Relaxed crystal structures

SnBiAsS (R3m), relaxed in rev-vdW-DF2:
{"group": "R3m", "cell": {"a": 4.139, "c": 21.413}, "sites": [["Sn", "3a", 0, 0, 0], ["S", "3a", 0, 0, 0.7306], ["Bi", "3a", 0, 0, 0.5009], ["As", "3a", 0, 0, 0.2385]]}

BiAsTe2S (R3m), relaxed in rev-vdW-DF2:
{"group": "R3m", "cell": {"a": 4.13, "c": 28.867}, "sites": [["Te", "3a", 0, 0, 0], ["As", "3a", 0, 0, 0.387], ["Te", "3a", 0, 0, 0.7863], ["Bi", "3a", 0, 0, 0.1936], ["S", "3a", 0, 0, 0.5772]]}

PbBiAsS (R3m), relaxed in rev-vdW-DF2:
{"group": "R3m", "cell": {"a": 4.198, "c": 21.685}, "sites": [["Pb", "3a", 0, 0, 0], ["S", "3a", 0, 0, 0.7344], ["Bi", "3a", 0, 0, 0.498], ["As", "3a", 0, 0, 0.2332]]}

Bi2AsTe2SI3 (P3m1), relaxed in rev-vdW-DF2:
{"group": "P3m1", "cell": {"a": 4.191, "c": 20.247}, "sites": [["Te", "1c", "2/3", "1/3", 0], ["As", "1a", 0, 0, 0.0742], ["I", "1b", "1/3", "2/3", 0.1679], ["Te", "1c", "2/3", "1/3", 0.3237], ["Bi", "1a", 0, 0, 0.4134], ["I", "1b", "1/3", "2/3", 0.5213], ["S", "1c", "2/3", "1/3", 0.6674], ["Bi", "1a", 0, 0, 0.7331], ["I", "1b", "1/3", "2/3", 0.8415]]}

BiAsTeSeS (R3m), relaxed in rev-vdW-DF2:
{"group": "R3m", "cell": {"a": 4.014, "c": 28.578}, "sites": [["Te", "3a", 0, 0, 0], ["Bi", "3a", 0, 0, 0.4007], ["S", "3a", 0, 0, 0.799], ["As", "3a", 0, 0, 0.1862], ["Se", "3a", 0, 0, 0.5675]]}

BiAsSe2S (R3m), relaxed in rev-vdW-DF2:
{"group": "R3m", "cell": {"a": 3.933, "c": 27.972}, "sites": [["Se", "3a", 0, 0, 0], ["Bi", "3a", 0, 0, 0.3944], ["S", "3a", 0, 0, 0.7952], ["As", "3a", 0, 0, 0.1856], ["Se", "3a", 0, 0, 0.5691]]}

BiAsTe2S (R3m), relaxed in rev-vdW-DF2:
{"group": "R3m", "cell": {"a": 4.103, "c": 29.448}, "sites": [["Te", "3a", 0, 0, 0], ["Bi", "3a", 0, 0, 0.3976], ["S", "3a", 0, 0, 0.7911], ["As", "3a", 0, 0, 0.1768], ["Te", "3a", 0, 0, 0.563]]}

SbAsTe2S (R3m), relaxed in rev-vdW-DF2:
{"group": "R3m", "cell": {"a": 4.052, "c": 29.284}, "sites": [["Te", "3a", 0, 0, 0], ["Sb", "3a", 0, 0, 0.3958], ["S", "3a", 0, 0, 0.7869], ["As", "3a", 0, 0, 0.1732], ["Te", "3a", 0, 0, 0.5606]]}

Sb2As2Te5S (R3m), relaxed in rev-vdW-DF2:
{"group": "R3m", "cell": {"a": 4.123, "c": 59.245}, "sites": [["Te", "3a", 0, 0, 0], ["Sb", "3a", 0, 0, 0.6971], ["S", "3a", 0, 0, 0.3916], ["As", "3a", 0, 0, 0.084], ["Te", "3a", 0, 0, 0.7769], ["Te", "3a", 0, 0, 0.4933], ["Sb", "3a", 0, 0, 0.1906], ["Te", "3a", 0, 0, 0.8922], ["As", "3a", 0, 0, 0.5899], ["Te", "3a", 0, 0, 0.2829]]}

BiSbAsTe3SI (R3m), relaxed in rev-vdW-DF2:
{"group": "R3m", "cell": {"a": 4.158, "c": 49.884}, "sites": [["Te", "3a", 0, 0, 0], ["Sb", "3a", 0, 0, 0.3694], ["S", "3a", 0, 0, 0.735], ["As", "3a", 0, 0, 0.0991], ["Te", "3a", 0, 0, 0.4631], ["I", "3a", 0, 0, 0.8592], ["Bi", "3a", 0, 0, 0.2371], ["Te", "3a", 0, 0, 0.6073]]}

BiSbAsTe3SI (R3m), relaxed in r2SCAN+rVV10:
{"group": "R3m", "cell": {"a": 4.142, "c": 50.687}, "sites": [["Te", "3a", 0, 0, 0], ["Sb", "3a", 0, 0, 0.3683], ["S", "3a", 0, 0, 0.7334], ["As", "3a", 0, 0, 0.0969], ["Te", "3a", 0, 0, 0.4601], ["I", "3a", 0, 0, 0.858], ["Bi", "3a", 0, 0, 0.2348], ["Te", "3a", 0, 0, 0.604]]}

BiSbAsTe3SI (Pm), relaxed in rev-vdW-DF2:
{"group": "Pm", "cell": {"a": 7.271, "b": 4.168, "c": 16.862, "beta": 98.23}, "sites": [["Te", "1a", 0, 0, 0], ["Te", "1b", 0.5045, 0.5, -0.0008], ["Bi", "1a", 0.3714, 0, 0.1095], ["Bi", "1b", 0.871, 0.5, 0.1104], ["S", "1a", 0.7358, 0, 0.2172], ["S", "1b", 0.2426, 0.5, 0.2157], ["Sb", "1a", 0.1068, 0, 0.3172], ["Sb", "1b", 0.6058, 0.5, 0.3173], ["Te", "1a", 0.4712, 0, 0.4229], ["Te", "1b", 0.9757, 0.5, 0.4222], ["As", "1a", 0.2628, 0, 0.7081], ["As", "1b", 0.7133, 0.5, 0.7143], ["Te", "1a", 0.5989, 0, 0.8093], ["Te", "1b", 0.3771, 0.5, 0.6131], ["I", "1b", 0.1114, 0.5, 0.8179], ["I", "1a", 0.8642, 0, 0.6042]]}
